Relaxed point defects in In5Te3P3 (Cm)

Each is one defect in a periodic cell, named by the atoms that it adds and removes. Nearby atoms may have rearranged, and its site needn't be the most stable one. Unless it was free, the lattice is the bulk crystal's, which may come from another functional.

One interstitial Te atom (In25P15Te16, charge -2), loosely relaxed in r2SCAN+rVV10:
56
Lattice="9.3759 -6.3679 0.0217 -1.9496 -8.4906 8.2554 -7.4263 -6.3679 -8.2771" pbc="T T T"
P -2.898 -8.506 -7.245
In -1.454 -10.647 -6.934
Te -6.495 -6.408 -6.094
In -4.819 -8.538 -5.578
P -0.626 -10.649 -4.479
P -0.522 -6.402 -4.509
P -0.563 -14.884 -4.433
In 0.812 -12.739 -4.18
In 0.903 -8.537 -4.211
P -3.875 -8.565 -3.248
P -3.875 -4.383 -3.108
P -3.927 -12.758 -2.968
In -2.451 -6.479 -2.826
In -2.459 -14.845 -2.703
In -2.496 -10.652 -2.742
In -2.37 -2.38 -2.496
Te 1.901 -4.289 -1.564
Te 1.806 -16.976 -1.519
Te 1.821 -12.779 -1.534
In -5.682 -8.503 -1.5
Te 1.677 -8.631 -1.405
In -5.779 -12.76 -1.258
In 3.673 -10.628 -1.339
In 3.563 -6.544 -1.02
Te -1.481 -19.252 -0.639
Te -1.115 -6.366 -0.457
Te -1.262 -14.904 -0.27
Te -1.321 -10.657 -0.29
Te -1.141 -2.255 -0.058
P -4.773 -8.413 0.847
P -4.937 -12.721 1.144
P 4.512 -10.635 1.081
In -3.269 -6.361 1.21
P 4.455 -6.393 1.335
In -3.454 -14.843 1.375
In -3.498 -10.578 1.397
In 5.933 -8.506 1.444
Te 0.306 -17.529 1.664
Te 0.721 -12.549 1.915
Te 0.906 -4.313 2.104
Te 0.824 -8.405 2.166
In 2.536 -10.546 2.745
In 2.494 -18.917 2.839
In 3.208 -13.761 2.793
In 2.553 -6.371 3.008
P -2.489 -6.37 3.685
P -2.583 -10.642 3.836
Te 2.125 -16.047 3.875
In -1.082 -12.745 4.039
In 8.272 -10.642 4.107
In -1.179 -8.511 4.158
In 4.692 -12.804 5.124
P 3.497 -10.499 5.086
P 3.61 -15.151 5.743
Te -0.198 -8.524 6.818
In 1.734 -10.6 6.871

One interstitial In atom (In26P15Te15, charge +3), relaxed in r2SCAN+rVV10:
56
Lattice="9.3759 -6.3679 0.0217 -1.9496 -8.4906 8.2554 -7.4263 -6.3679 -8.2771" pbc="T T T"
P -2.966 -8.481 -7.227
In -1.538 -10.592 -6.908
Te 2.805 -12.67 -6.115
In -4.828 -8.366 -5.515
P -0.63 -14.824 -4.49
P -0.64 -10.607 -4.511
P -0.623 -6.39 -4.517
In 0.779 -12.703 -4.166
In 0.777 -8.509 -4.166
P -3.986 -8.521 -3.151
P -3.942 -12.735 -3.091
P -3.913 -4.241 -3.076
In -2.574 -6.411 -2.887
In -2.526 -10.617 -2.788
In -2.492 -14.825 -2.724
Te 1.928 -4.238 -1.74
Te 1.704 -16.989 -1.452
Te 1.696 -12.733 -1.51
Te 1.728 -8.532 -1.504
In -5.788 -12.701 -1.358
In 3.564 -10.652 -1.373
In -5.836 -8.482 -1.412
In 3.628 -6.502 -1.341
Te -1.335 -19.237 -0.34
Te -1.278 -14.868 -0.291
Te -1.348 -10.489 -0.325
Te 7.96 -8.036 -0.317
Te -1.426 -6.84 -0.339
In -0.467 -4.255 -0.14
P 4.362 -14.88 1.043
P 4.447 -10.621 1.037
P -4.935 -12.738 1.055
P 4.42 -6.34 1.074
In -3.476 -14.843 1.324
In -3.539 -10.601 1.319
In 5.756 -12.781 1.441
In 5.78 -8.477 1.453
Te 0.823 -12.699 2.045
Te 0.808 -17.02 2.112
Te 0.859 -8.523 2.144
Te 0.881 -4.246 2.401
In 2.459 -14.859 2.748
In -6.785 -12.691 2.808
In 2.572 -10.646 2.812
In 2.603 -6.478 2.839
P -2.582 -10.578 3.718
P 6.776 -12.765 3.783
In -1.241 -12.725 3.929
In -1.154 -8.484 4.104
In 8.056 -10.614 4.241
P 3.422 -14.838 5.092
P 3.526 -10.589 5.143
In 4.856 -16.929 5.379
In 4.867 -12.742 5.506
Te -0.203 -8.468 6.752
In 1.723 -10.477 6.897

One interstitial In atom (In26P15Te15, charge +1), loosely relaxed in r2SCAN+rVV10:
56
Lattice="9.3759 -6.3679 0.0217 -1.9496 -8.4906 8.2554 -7.4263 -6.3679 -8.2771" pbc="T T T"
P -2.927 -8.462 -7.18
In -1.513 -10.602 -6.904
Te 2.816 -12.679 -6.107
In -4.916 -8.506 -5.587
P -0.547 -14.85 -4.463
P -0.618 -10.629 -4.494
P -0.597 -6.453 -4.524
In 0.807 -8.541 -4.161
In 0.809 -12.713 -4.128
P -4.054 -8.58 -3.211
P -3.95 -12.736 -3.138
P -3.844 -4.252 -3.085
In -2.578 -6.534 -2.914
In -2.448 -14.796 -2.759
In -2.538 -10.624 -2.792
Te 1.736 -17.009 -1.479
Te 1.72 -12.72 -1.45
Te 1.824 -8.484 -1.511
Te 2.166 -4.225 -1.505
In -5.755 -12.726 -1.355
In 3.626 -10.648 -1.38
In -5.828 -8.487 -1.392
In 3.775 -6.468 -1.304
In -0.851 -4.277 -1.334
Te -1.319 -10.663 -0.351
Te -1.296 -19.087 -0.323
Te -1.257 -14.853 -0.314
Te 7.926 -8.09 -0.271
Te -1.45 -6.832 -0.309
P 4.354 -14.853 1.064
P -4.899 -12.73 1.061
P 4.426 -10.627 1.067
P 4.465 -6.372 1.143
In -3.434 -14.842 1.339
In -3.507 -10.566 1.302
In 5.788 -12.761 1.447
In 5.813 -8.514 1.501
Te 0.843 -17.028 2.117
Te 0.866 -8.5 2.109
Te 0.769 -4.269 2.064
Te 0.688 -12.689 2.244
In 2.429 -14.808 2.748
In -6.755 -12.712 2.814
In 2.525 -10.652 2.817
In 2.528 -6.356 2.796
P -2.552 -10.527 3.686
P 6.833 -12.727 3.784
In 8.227 -10.618 4.149
In -1.123 -8.458 4.095
In -1.39 -12.728 4.322
P 3.474 -14.787 5.057
P 3.596 -10.551 5.099
In 4.894 -16.85 5.358
In 4.933 -12.7 5.509
Te -0.148 -8.521 6.758
In 1.863 -10.493 6.913

P in place of one In atom (In24P16Te15, charge +2), relaxed in r2SCAN+rVV10:
55
Lattice="9.3759 -6.3679 0.0217 -1.9496 -8.4906 8.2554 -7.4263 -6.3679 -8.2771" pbc="T T T"
P -2.92 -8.514 -7.258
In -1.483 -10.618 -6.925
Te -6.581 -6.399 -6.179
In -4.849 -8.522 -5.6
In -4.817 -4.34 -5.472
P -0.57 -10.626 -4.524
P -0.574 -14.861 -4.435
P -0.834 -6.397 -4.36
In 0.832 -12.736 -4.135
In 0.759 -8.494 -4.102
P -3.833 -8.335 -3.304
P -3.856 -12.71 -3.08
P -3.751 -4.558 -3.124
In -2.465 -10.539 -2.803
P -2.512 -6.473 -2.784
In -2.448 -14.852 -2.685
Te 1.858 -16.942 -1.477
Te 1.753 -12.766 -1.466
Te 1.865 -8.561 -1.509
In -5.649 -8.425 -1.463
Te 1.857 -4.256 -1.492
In -5.727 -12.733 -1.374
In 3.664 -6.407 -1.369
In 3.69 -10.732 -1.346
Te -1.329 -19.641 -0.386
Te -1.449 -5.21 -0.415
Te -1.31 -10.17 -0.35
Te -1.274 -14.99 -0.214
Te -1.398 -2.316 -0.234
P -4.888 -12.708 1.048
P -4.838 -8.416 0.989
P 4.37 -10.602 1.127
P 4.436 -6.345 1.09
In -3.443 -10.583 1.338
In -3.512 -14.853 1.369
In 5.924 -12.616 1.409
In 5.737 -8.48 1.54
Te 0.732 -12.76 2.141
Te 0.849 -8.461 2.141
Te 0.846 -17.063 2.17
Te 0.875 -4.293 2.179
In 2.549 -14.858 2.669
In 2.471 -10.649 2.842
In 2.593 -6.392 2.864
P 6.884 -12.747 3.78
P -2.533 -10.625 3.767
In -1.12 -8.503 4.128
In -1.231 -12.783 4.193
In 8.249 -10.615 4.183
P 3.479 -14.929 5.049
P 3.571 -10.632 5.124
In 4.929 -12.802 5.443
In -4.478 -10.69 5.404
Te -0.105 -8.524 6.751
In 1.754 -10.629 6.86

P in place of one In atom (In24P16Te15, charge +1, atomic moments summing to 0.5 μB), loosely relaxed in r2SCAN+rVV10:
55
Lattice="9.3759 -6.3679 0.0217 -1.9496 -8.4906 8.2554 -7.4263 -6.3679 -8.2771" pbc="T T T"
P -2.932 -8.516 -7.265
In -1.484 -10.615 -6.922
Te -6.529 -6.368 -6.148
In -4.821 -8.506 -5.565
In -4.792 -4.267 -5.368
P -0.55 -10.656 -4.525
P -0.576 -14.864 -4.433
P -0.793 -6.506 -4.404
In 0.856 -12.755 -4.139
In 0.814 -8.528 -4.14
P -3.73 -8.469 -3.282
P -3.875 -12.758 -3.092
P -3.722 -4.511 -3.071
P -2.433 -6.687 -2.864
In -2.426 -10.655 -2.784
In 6.739 -8.532 -2.8
In -2.463 -14.869 -2.694
Te 1.904 -16.907 -1.5
Te 1.832 -12.734 -1.488
Te 1.761 -8.48 -1.493
In -5.58 -8.4 -1.467
Te 1.819 -4.234 -1.484
In -5.726 -12.733 -1.359
In 3.701 -10.584 -1.402
In 3.633 -6.384 -1.384
Te -1.507 -5.258 -0.48
Te -1.319 -19.547 -0.375
Te -1.293 -10.329 -0.321
Te -1.287 -15.046 -0.235
Te -1.393 -2.357 -0.222
P -4.818 -8.413 1
P -4.908 -12.711 1.064
P 4.345 -10.579 1.112
P 4.44 -6.348 1.074
In -3.517 -14.85 1.354
In 5.914 -12.589 1.395
In -3.446 -10.599 1.363
In 5.753 -8.483 1.528
Te 0.881 -17.038 2.13
Te 0.808 -8.439 2.141
Te 0.708 -12.765 2.164
Te 0.89 -4.271 2.179
In 2.562 -14.836 2.69
In 2.445 -10.633 2.815
In 2.593 -6.39 2.846
P 6.865 -12.726 3.781
P -2.586 -10.623 3.809
In -1.166 -8.508 4.134
In -1.3 -12.809 4.205
In 8.256 -10.61 4.173
P 3.478 -14.833 5.07
P 3.527 -10.604 5.107
In 4.922 -12.729 5.463
Te -0.129 -8.503 6.751
In 1.721 -10.619 6.858

Te in place of one In atom (In24P15Te16, charge +3), loosely relaxed in r2SCAN+rVV10:
55
Lattice="9.3759 -6.3679 0.0217 -1.9496 -8.4906 8.2554 -7.4263 -6.3679 -8.2771" pbc="T T T"
P -3.072 -8.528 -7.191
In -1.672 -10.624 -6.808
Te 2.888 -12.701 -6.025
In -4.941 -8.589 -5.47
P -0.573 -14.867 -4.458
P -0.575 -10.654 -4.499
P -0.517 -6.343 -4.451
In 0.832 -12.752 -4.117
In 0.828 -8.559 -4.078
P -3.965 -12.857 -3.186
P -3.899 -8.755 -3.209
P 5.561 -10.379 -3.064
In -2.568 -14.96 -2.876
In -2.486 -10.804 -2.795
Te -2.487 -6.267 -2.712
Te 1.832 -17.023 -1.46
Te 1.914 -12.787 -1.515
Te 1.787 -4.236 -1.481
In -5.706 -12.774 -1.359
In -5.656 -8.573 -1.425
Te 1.775 -8.524 -1.45
In 3.615 -6.375 -1.362
In 3.676 -10.602 -1.336
Te -1.298 -11.231 -0.369
Te -1.45 -18.638 -0.347
Te -1.448 -15.619 -0.323
Te -1.163 -5.736 -0.253
Te 8.015 -7.636 -0.221
P -4.77 -8.506 0.989
P -4.85 -12.755 1.065
P 4.518 -10.598 1.07
P 4.396 -6.381 1.085
In -3.369 -10.641 1.347
In -3.599 -14.943 1.446
In 5.906 -8.449 1.417
In -3.409 -6.347 1.364
Te 0.726 -8.499 2.013
Te 0.867 -12.819 2.067
Te 0.725 -4.291 2.106
Te 0.929 -16.987 2.228
In 2.492 -10.589 2.65
In 2.687 -14.843 2.73
In -6.704 -12.727 2.811
In 2.465 -6.42 2.758
P 6.843 -12.745 3.801
P -2.484 -10.595 3.764
In -1.049 -12.668 4.126
In -1.102 -8.476 4.134
In 8.215 -10.626 4.202
P 3.375 -10.625 5.024
P 3.488 -14.821 5.12
In 4.823 -12.683 5.354
In 5.07 -16.787 5.554
Te -0.172 -8.466 6.785
In 1.652 -10.594 6.885

Te in place of one In atom (In24P15Te16, charge +1), relaxed in r2SCAN+rVV10:
55
Lattice="9.3759 -6.3679 0.0217 -1.9496 -8.4906 8.2554 -7.4263 -6.3679 -8.2771" pbc="T T T"
P -2.961 -8.514 -7.19
In -1.543 -10.631 -6.83
Te -6.518 -6.4 -6.103
In -4.826 -8.524 -5.422
P -0.602 -14.863 -4.503
P -0.605 -6.374 -4.503
P -0.611 -10.638 -4.434
In 0.804 -12.751 -4.172
In 0.799 -8.507 -4.224
P -3.937 -4.213 -3.166
P -3.901 -12.718 -3.122
P -3.882 -8.51 -3.069
In -2.531 -14.87 -2.82
In -2.51 -6.336 -2.792
In -2.461 -10.643 -2.674
In -2.438 -2.184 -2.694
Te 1.83 -8.472 -1.58
Te 1.806 -4.286 -1.572
Te 1.802 -16.988 -1.542
Te 1.794 -12.744 -1.516
In -5.738 -12.75 -1.382
In 3.641 -10.618 -1.364
In -5.747 -8.492 -1.35
In 3.7 -6.36 -1.39
Te -1.354 -14.865 -0.366
Te -1.316 -6.417 -0.32
Te -1.223 -19.246 -0.164
Te -1.25 -10.492 -0.183
Te -1.274 -2.126 -0.235
P -4.955 -12.747 1.061
P 4.423 -10.621 1.08
P -4.83 -8.498 1.097
P 4.458 -6.373 1.067
In -3.493 -14.867 1.36
In 5.931 -12.665 1.422
In -3.472 -10.694 1.436
In 5.875 -8.503 1.388
Te 0.57 -17.162 1.821
Te 0.58 -12.541 1.832
Te 0.871 -4.228 2.061
Te 0.897 -8.458 2.156
In 2.483 -18.997 2.77
In 2.493 -10.703 2.78
In 2.581 -6.323 2.807
Te 2.66 -14.853 2.872
P 6.877 -12.713 3.817
P -2.537 -10.612 3.813
In -1.139 -12.74 4.034
In 8.268 -10.584 4.077
In -1.123 -8.487 4.109
P 3.488 -10.638 5.129
P 3.743 -14.811 5.256
In 5.047 -12.62 5.615
Te -0.162 -8.507 6.772
In 1.681 -10.636 6.914

Te in place of one In atom (In24P15Te16, charge +2, atomic moments summing to 0.6 μB), loosely relaxed in r2SCAN+rVV10:
55
Lattice="9.3759 -6.3679 0.0217 -1.9496 -8.4906 8.2554 -7.4263 -6.3679 -8.2771" pbc="T T T"
P -3.017 -8.524 -7.229
In -1.679 -10.645 -6.81
Te -6.423 -6.356 -6.038
In -4.844 -8.599 -5.467
P -0.541 -14.894 -4.496
P -0.537 -10.668 -4.529
P -0.596 -6.404 -4.447
In 0.812 -8.506 -4.164
In 0.856 -12.767 -4.148
P -3.881 -12.882 -3.15
P -3.811 -8.714 -3.221
P 5.444 -10.289 -3.005
In -2.494 -14.997 -2.848
In -2.444 -10.78 -2.816
Te -2.832 -6.134 -2.351
Te 1.88 -17.034 -1.477
Te 1.902 -12.813 -1.536
In -5.602 -8.565 -1.474
Te 1.65 -8.465 -1.476
Te 1.77 -4.214 -1.52
In -5.653 -12.777 -1.354
In 3.553 -6.385 -1.374
In 3.542 -10.534 -1.318
Te -1.439 -18.943 -0.359
Te -1.403 -15.758 -0.353
Te -1.26 -11.061 -0.367
Te 7.993 -7.558 -0.255
Te -1.226 -5.494 -0.134
P -4.773 -8.483 0.973
P -4.783 -12.776 1.057
P 4.47 -10.584 1.066
P 4.381 -6.393 1.068
In -3.368 -10.617 1.342
In -3.48 -14.964 1.441
In 5.952 -12.686 1.418
In 5.886 -8.453 1.402
Te 0.73 -8.471 2.034
Te 0.837 -12.814 2.06
Te 0.969 -17.041 2.192
Te 0.817 -4.3 2.151
In 2.658 -14.85 2.683
In 2.463 -10.595 2.657
In -6.633 -12.743 2.814
In 2.517 -6.449 2.811
P 6.833 -12.756 3.832
P -2.483 -10.619 3.764
In -1.135 -12.788 4.085
In -1.114 -8.496 4.137
In 8.245 -10.653 4.192
P 3.395 -10.622 5.01
P 3.429 -14.817 5.093
In 4.794 -12.707 5.35
In 5.037 -16.754 5.505
Te -0.123 -8.468 6.766
In 1.676 -10.617 6.868

In in place of one P atom (In26P14Te15, charge -2), loosely relaxed in r2SCAN+rVV10:
55
Lattice="9.3759 -6.3679 0.0217 -1.9496 -8.4906 8.2554 -7.4263 -6.3679 -8.2771" pbc="T T T"
P -2.941 -8.5 -7.276
In -1.515 -10.657 -6.948
Te 2.819 -12.699 -6.142
In -4.831 -8.464 -5.577
In -4.845 -4.216 -5.388
P -0.611 -14.835 -4.49
P -0.609 -10.616 -4.518
P -0.561 -6.388 -4.508
In 0.797 -12.726 -4.18
In 0.837 -8.516 -4.159
P -3.882 -8.525 -3.245
P -3.853 -4.336 -3.079
P -3.908 -12.692 -2.992
In -2.457 -6.441 -2.771
In -2.463 -14.791 -2.713
In -2.458 -10.593 -2.744
In -2.417 -2.19 -2.662
Te 1.783 -16.966 -1.543
Te 1.815 -12.768 -1.549
Te 1.645 -8.603 -1.455
In -5.688 -8.507 -1.487
Te 1.657 -4.167 -1.503
In 3.643 -10.598 -1.361
In -5.785 -12.746 -1.297
In 3.473 -6.383 -1.262
Te -1.237 -19.01 -0.264
Te -1.251 -14.822 -0.271
Te -1.3 -10.585 -0.285
Te -1.274 -6.408 -0.315
Te -1.231 -2.249 -0.156
P -4.928 -8.499 0.93
P -4.929 -12.75 1.112
P 4.465 -10.605 1.071
P 4.373 -6.36 1.171
In -3.457 -14.87 1.349
In -3.476 -6.383 1.328
In -3.489 -10.603 1.366
In 5.879 -8.44 1.365
Te 0.842 -12.648 1.994
Te 0.82 -17.052 2.06
Te 0.91 -4.264 2.134
Te 0.889 -8.46 2.197
In 2.529 -14.845 2.671
In 2.599 -10.622 2.82
In 2.588 -6.351 2.962
P 6.849 -12.693 3.759
P -2.517 -10.666 3.76
In -1.077 -12.747 4.042
In 8.231 -10.588 4.07
In -1.202 -8.491 4.096
P 3.565 -10.508 5.15
In 3.485 -14.88 5.164
In 4.955 -12.668 5.546
In 1.678 -10.629 6.829
Te -0.196 -8.5 6.758

In in place of one P atom (In26P14Te15, charge -1, atomic moments summing to 0.6 μB), loosely relaxed in r2SCAN+rVV10:
55
Lattice="9.3759 -6.3679 0.0217 -1.9496 -8.4906 8.2554 -7.4263 -6.3679 -8.2771" pbc="T T T"
P -2.939 -8.494 -7.273
In -1.539 -10.648 -6.919
Te 2.831 -12.703 -6.134
In -4.82 -8.458 -5.563
In -4.845 -4.209 -5.398
P -0.6 -14.837 -4.49
P -0.601 -10.615 -4.511
P -0.554 -6.386 -4.504
In 0.805 -12.724 -4.177
In 0.843 -8.514 -4.159
P -3.871 -8.519 -3.23
P -3.858 -4.314 -3.082
P -3.903 -12.7 -2.993
In -2.459 -6.431 -2.784
In -2.47 -14.808 -2.731
In -2.455 -10.601 -2.747
In -2.41 -2.191 -2.706
Te 1.79 -16.96 -1.539
Te 1.812 -12.761 -1.544
Te 1.644 -8.593 -1.453
In -5.69 -8.495 -1.485
Te 1.665 -4.168 -1.501
In 3.633 -10.592 -1.364
In -5.781 -12.737 -1.298
In 3.464 -6.387 -1.251
Te -1.242 -19.103 -0.254
Te -1.259 -14.865 -0.283
Te -1.297 -10.523 -0.277
Te -1.288 -6.347 -0.304
Te -1.253 -2.275 -0.186
P -4.936 -8.5 0.934
P -4.925 -12.748 1.109
P 4.454 -10.615 1.069
P 4.38 -6.366 1.174
In -3.461 -14.865 1.36
In 5.875 -12.759 1.374
In -3.499 -10.601 1.372
In 5.855 -8.461 1.389
Te 0.813 -17.056 2.048
Te 0.823 -12.649 1.979
Te 0.924 -4.252 2.137
Te 0.895 -8.454 2.189
In 2.511 -14.842 2.663
In 2.584 -10.63 2.812
In 2.592 -6.354 2.961
P 6.872 -12.691 3.758
P -2.501 -10.662 3.751
In -1.071 -12.75 4.046
In 8.248 -10.583 4.076
In -1.184 -8.49 4.095
P 3.559 -10.535 5.144
In 3.469 -14.87 5.165
In 4.985 -12.668 5.531
In 1.68 -10.632 6.834
Te -0.179 -8.498 6.753

In in place of one Te atom (In26P15Te14, charge +1), loosely relaxed in r2SCAN+rVV10:
55
Lattice="9.3759 -6.3679 0.0217 -1.9496 -8.4906 8.2554 -7.4263 -6.3679 -8.2771" pbc="T T T"
P -2.974 -8.483 -7.222
In -1.528 -10.597 -6.895
Te 2.772 -12.712 -6.17
In -4.882 -8.448 -5.508
In -4.843 -4.273 -5.448
P -0.526 -6.34 -4.621
P -0.591 -14.834 -4.518
P -0.606 -10.589 -4.49
In 0.796 -12.712 -4.158
In 0.814 -8.471 -4.198
P -3.936 -8.424 -3.16
P -3.922 -12.732 -3.119
P -3.829 -4.299 -3.122
In -2.572 -10.568 -2.856
In -2.469 -14.849 -2.779
In -2.273 -6.384 -2.778
In 6.886 -8.483 -2.74
Te 1.762 -16.943 -1.466
Te 1.77 -12.704 -1.505
Te 1.816 -8.498 -1.541
Te 1.767 -4.26 -1.527
In -5.785 -12.714 -1.387
In 3.7 -10.656 -1.354
In -5.756 -8.466 -1.375
In 3.642 -6.351 -1.359
Te -1.293 -19.117 -0.269
Te -1.265 -14.603 -0.345
Te -1.362 -10.361 -0.317
In -1.45 -7.449 -0.314
Te -1.293 -2.481 -0.326
P -4.936 -12.744 1.036
P 4.415 -14.804 1.096
P 4.539 -10.652 1.071
P 4.472 -6.367 1.064
In -3.464 -14.851 1.275
In 5.926 -8.481 1.349
In -3.6 -10.582 1.4
In -3.33 -6.391 1.468
Te 0.884 -16.989 2.119
Te 0.875 -12.688 2.102
Te 0.843 -8.439 2.145
Te 0.838 -4.253 2.125
In 2.545 -14.841 2.825
In 2.63 -10.612 2.76
In 2.598 -6.331 2.802
P -2.552 -10.583 3.747
P 6.825 -12.692 3.914
In -1.135 -12.696 4.061
In -1.174 -8.454 4.142
In 8.234 -10.575 4.161
P 3.528 -14.844 5.16
P 3.495 -10.575 5.15
In 4.903 -12.694 5.584
Te -0.204 -8.486 6.788
In 1.652 -10.59 6.891

In in place of one Te atom (In26P15Te14, charge +3), relaxed in r2SCAN+rVV10:
55
Lattice="9.3759 -6.3679 0.0217 -1.9496 -8.4906 8.2554 -7.4263 -6.3679 -8.2771" pbc="T T T"
In 1.548 -12.67 -7.437
P -2.945 -8.382 -7.162
In -1.651 -10.531 -6.766
In -4.772 -7.87 -5.362
In -4.818 -4.908 -5.343
In 0.871 -12.723 -4.607
P -0.622 -14.84 -4.494
P -0.585 -10.606 -4.458
P -0.496 -6.375 -4.468
In 0.852 -16.902 -4.123
In 0.865 -8.516 -4.128
P -4.086 -12.692 -3.162
P -3.77 -4.309 -3.068
P -3.765 -8.452 -3.05
In -2.583 -14.729 -2.896
In -2.556 -10.672 -2.867
In -2.312 -6.371 -2.618
Te 1.938 -12.749 -1.931
Te 1.821 -8.537 -1.46
Te 1.805 -4.258 -1.464
Te 1.755 -16.887 -1.441
In 3.7 -10.626 -1.395
In -5.66 -8.49 -1.391
In -5.8 -12.651 -1.27
In 3.639 -6.39 -1.341
Te -1.325 -14.149 -0.382
Te -1.41 -18.717 -0.27
Te -1.349 -11.294 -0.326
Te -1.376 -2.369 -0.268
Te -1.158 -6.62 -0.163
P -4.841 -8.516 1.048
P -4.976 -12.748 1.139
P 4.443 -10.691 1.065
P 4.465 -6.342 1.087
In -3.467 -14.776 1.431
In -3.41 -6.372 1.388
In -3.537 -10.673 1.465
In 5.765 -8.548 1.457
Te 1.036 -12.84 2.197
Te 0.901 -8.499 2.246
Te 1.039 -17.36 2.328
Te 0.99 -3.825 2.266
In 2.49 -6.191 2.723
In 2.656 -15.079 2.805
In 2.637 -10.629 2.87
P 6.889 -12.68 3.818
P -2.448 -10.632 3.786
In -1.036 -12.765 4.114
In -1.166 -8.455 4.142
P 3.551 -14.877 5.18
P 3.55 -10.579 5.243
In -4.417 -10.618 5.418
In 4.941 -12.745 5.454
Te -0.181 -8.479 6.868
In 1.696 -10.637 6.978

In in place of one Te atom (In26P15Te14, charge +5), relaxed in r2SCAN+rVV10:
55
Lattice="9.3759 -6.3679 0.0217 -1.9496 -8.4906 8.2554 -7.4263 -6.3679 -8.2771" pbc="T T T"
P -3.059 -8.5 -7.217
In -1.678 -10.595 -6.824
Te 2.916 -12.604 -6.029
In -4.908 -8.465 -5.483
In -4.595 -4.281 -5.31
P -0.581 -14.834 -4.477
P -0.562 -10.604 -4.528
P -0.497 -6.384 -4.505
In 0.886 -8.516 -4.277
In 0.825 -12.716 -4.163
P -3.891 -12.764 -3.106
P -3.88 -8.483 -3.139
In -2.555 -14.951 -2.874
In -2.5 -10.631 -2.867
P -3.699 -4.239 -2.913
In -2.367 -6.441 -2.78
Te 1.867 -8.466 -1.625
Te 1.87 -16.978 -1.507
Te 1.777 -12.745 -1.51
Te 1.644 -4.211 -1.485
In 3.653 -10.687 -1.364
In -5.728 -8.459 -1.416
In 3.592 -6.226 -1.352
In -5.696 -12.731 -1.338
Te -1.452 -18.795 -0.387
Te -1.414 -15.755 -0.371
In -0.864 -7.798 -0.406
Te -1.303 -10.661 -0.34
Te 8.012 -7.547 -0.251
P 4.523 -10.521 1.03
P -4.89 -8.492 1.015
P -4.783 -12.776 1.063
P 4.381 -6.337 1.081
In -3.503 -14.968 1.403
In -3.478 -10.609 1.439
In 5.924 -8.36 1.414
In 5.648 -12.702 1.645
Te 0.774 -12.773 2.01
Te 0.776 -8.355 2.142
Te 0.769 -4.196 2.087
Te 1.062 -17.097 2.159
In 2.477 -10.623 2.617
In 2.543 -14.816 2.759
In 2.542 -6.238 2.832
P 6.87 -12.688 3.835
P -2.535 -10.597 3.804
In -1.109 -12.705 4.095
In 8.262 -10.548 4.162
In -1.184 -8.484 4.182
P 3.318 -10.581 5.013
P 3.444 -14.82 5.116
In 4.767 -12.663 5.34
In 4.983 -16.842 5.58
Te -0.165 -8.415 6.781
In 1.579 -10.601 6.888

In in place of one Te atom (In26P15Te14, charge -1), relaxed in r2SCAN+rVV10:
55
Lattice="9.3759 -6.3679 0.0217 -1.9496 -8.4906 8.2554 -7.4263 -6.3679 -8.2771" pbc="T T T"
P -2.991 -8.489 -7.214
In -1.543 -10.599 -6.883
Te 2.769 -12.753 -6.178
In -4.841 -8.434 -5.423
P -0.59 -14.863 -4.531
P -0.619 -10.611 -4.476
P -0.698 -6.373 -4.514
In 0.798 -12.73 -4.161
In 0.744 -8.445 -4.178
P -3.934 -4.303 -3.209
P -3.887 -12.719 -3.116
P -3.903 -8.433 -3.105
In -2.478 -14.865 -2.789
In 6.83 -8.552 -2.79
In -2.519 -10.561 -2.748
In -2.393 -6.335 -2.444
Te 1.749 -16.988 -1.509
Te 1.766 -12.732 -1.511
Te 1.786 -8.501 -1.528
Te 1.78 -4.277 -1.53
In -5.767 -12.734 -1.406
In 3.661 -10.62 -1.384
In -5.748 -8.502 -1.368
In 3.641 -6.388 -1.364
Te -1.356 -2.649 -0.356
Te -1.307 -19.263 -0.262
Te -1.292 -14.727 -0.34
Te -1.338 -10.146 -0.289
In -0.701 -6.328 -0.14
P -4.931 -12.741 1.014
P 4.427 -14.829 1.088
P 4.445 -10.669 1.066
In -3.275 -6.387 1.116
P 4.481 -6.385 1.061
In -3.471 -14.869 1.321
In -3.534 -10.588 1.344
In 5.871 -8.553 1.352
Te 0.801 -16.955 2.104
Te 0.844 -12.717 2.141
Te 0.881 -8.479 2.19
Te 0.894 -4.223 2.177
In -6.849 -12.719 2.73
In 2.556 -14.859 2.802
In 2.601 -10.628 2.807
In 2.61 -6.355 2.81
P 6.755 -12.737 3.749
P -2.565 -10.621 3.744
In -1.211 -12.783 4.065
In 8.182 -10.658 4.119
In -1.214 -8.459 4.093
P 3.527 -14.866 5.156
P 3.531 -10.624 5.16
In 4.961 -12.735 5.549
Te -0.18 -8.513 6.732
In 1.673 -10.631 6.885

In in place of one Te atom (In26P15Te14, charge -3), loosely relaxed in r2SCAN+rVV10:
55
Lattice="9.3759 -6.3679 0.0217 -1.9496 -8.4906 8.2554 -7.4263 -6.3679 -8.2771" pbc="T T T"
P -2.944 -8.501 -7.215
In -1.481 -10.629 -6.897
Te -6.534 -6.361 -6.163
In -4.797 -4.279 -5.461
In -4.815 -8.456 -5.45
P -0.494 -14.818 -4.547
P -0.491 -10.687 -4.544
P -0.615 -6.375 -4.494
In 0.79 -8.51 -4.165
In 1.144 -12.738 -3.705
P -3.831 -12.748 -3.146
P 5.405 -10.629 -3.065
P -3.99 -8.525 -3.076
In -2.388 -14.868 -2.86
In -2.436 -10.549 -2.896
In -2.564 -6.401 -2.784
In -2.503 -2.193 -2.764
Te 1.827 -8.487 -1.569
Te 1.845 -17.017 -1.549
In 3.246 -14.338 -1.464
In 3.244 -11.155 -1.52
In -5.714 -12.723 -1.435
In 3.645 -6.411 -1.361
Te 1.81 -4.249 -1.402
In 0.846 -12.744 -0.814
Te -1.255 -19.087 -0.318
Te -1.28 -14.939 -0.321
Te -1.298 -10.564 -0.346
Te -1.315 -6.372 -0.326
Te -1.263 -2.087 -0.331
P 4.415 -10.617 0.937
P -4.894 -12.732 1.01
P -4.949 -8.494 0.964
P 4.509 -6.401 1.059
In 5.839 -12.728 1.326
In -3.503 -10.578 1.327
In -3.472 -14.842 1.353
In 5.926 -8.586 1.369
Te 0.917 -16.973 2.144
Te 0.906 -8.487 2.103
Te 0.879 -4.244 2.166
Te 0.88 -12.737 2.336
In 2.683 -14.887 2.802
In 2.685 -10.587 2.766
In 2.627 -6.35 2.787
P 6.834 -12.752 3.725
P -2.549 -10.628 3.741
In 8.201 -10.617 4.15
In -1.138 -8.501 4.056
In -1.201 -12.75 4.226
P 3.565 -10.615 5.142
P 3.56 -14.869 5.171
In 4.989 -12.754 5.507
Te -0.148 -8.511 6.706
In 1.717 -10.616 6.888
